Relaxed structures: In0.1875Al0.125Ga0.6875P/GaAs0.25P0.75 on GaAs(001)

Each layer is strained to the substrate's lattice, and an alloy is one quasirandom cell.

A superlattice of the two layers (Al2As6Ga41In5P42), relaxed in r2SCAN:
96
Lattice="7.9917 0 0 0 7.9917 0 0 0 32.2306" pbc="T T T"
In 3.995 0.005 0.695
Ga 4.005 3.996 0.7
Ga 7.981 4.031 0.708
In 0 7.953 0.73
P 1.985 4.001 2.029
P 6.005 4.001 2.046
P 2.007 7.988 2.233
P 5.984 7.989 2.234
Ga 6.011 2.047 3.437
Ga 1.98 2.05 3.431
Ga 1.989 5.942 3.44
Ga 6 5.945 3.445
P 3.994 2.106 4.701
P 3.994 5.887 4.716
P 0.001 2.01 4.785
P 7.991 5.98 4.782
In 3.993 0.004 6.115
Ga 0.001 3.997 6.098
Ga 3.996 3.994 6.1
Al 0.001 7.988 6.119
P 1.996 3.99 7.406
P 5.996 3.994 7.403
P 6.09 0 7.538
P 1.898 7.989 7.543
Al 1.98 2.043 8.777
Ga 6.012 2.05 8.78
Ga 1.982 5.936 8.774
Ga 6.011 5.94 8.777
P 0.003 2.113 10.095
P 3.994 2.093 10.057
P 0.002 5.882 10.098
P 3.995 5.901 10.061
In 0 0.002 11.494
In 3.997 0.001 11.49
Ga 0.002 3.996 11.514
Ga 3.995 3.997 11.474
P 2.006 3.996 12.838
P 5.986 3.998 12.821
P 1.999 0.002 13.01
P 5.994 0.001 13.009
Ga 2.001 2.037 14.229
Ga 5.991 2.048 14.214
Ga 5.994 5.946 14.211
Ga 1.998 5.956 14.225
P 4.005 2.03 15.534
P 7.983 2.033 15.531
P 4.005 5.963 15.521
P 7.983 5.961 15.534
Ga 7.945 0.003 16.804
Ga 4.041 7.985 16.794
Ga 4 4.004 16.868
Ga 7.988 3.995 16.883
P 2.007 4.002 18.183
P 5.986 4.001 18.187
As 2.005 7.99 18.155
P 5.985 7.987 18.16
Ga 2.045 2.041 19.51
Ga 5.948 1.998 19.476
Ga 2.001 5.956 19.529
Ga 5.99 5.995 19.5
As 7.986 2.003 20.845
P 4.001 5.991 20.828
P 7.987 5.988 20.824
P 4.003 2.004 20.851
Ga 3.996 7.979 22.149
Ga 4.003 4.011 22.16
Ga 7.986 4.051 22.192
Ga 0.001 7.937 22.177
P 2.004 4.02 23.487
P 5.988 4.019 23.485
P 2.003 7.969 23.475
P 5.99 7.97 23.473
Ga 5.995 1.998 24.745
Ga 1.997 1.992 24.753
Ga 2.004 6.002 24.834
Ga 5.988 5.995 24.822
As 4.002 1.993 26.149
P 4.004 5.999 26.142
P 7.984 6 26.147
As 7.986 1.993 26.153
Ga 7.99 4.046 27.501
Ga 3.998 4.053 27.489
Ga 4.04 7.935 27.507
Ga 7.946 7.942 27.52
P 2.007 4.022 28.797
P 5.985 4.019 28.797
As 2.007 7.969 28.88
P 5.983 7.965 28.879
Ga 5.947 2.037 30.119
Ga 2.046 2.081 30.156
Ga 2.002 5.911 30.224
Ga 5.989 5.948 30.189
P 4.005 2.103 31.494
As 7.983 2.089 31.481
P 4.003 5.891 31.517
P 7.983 5.894 31.503
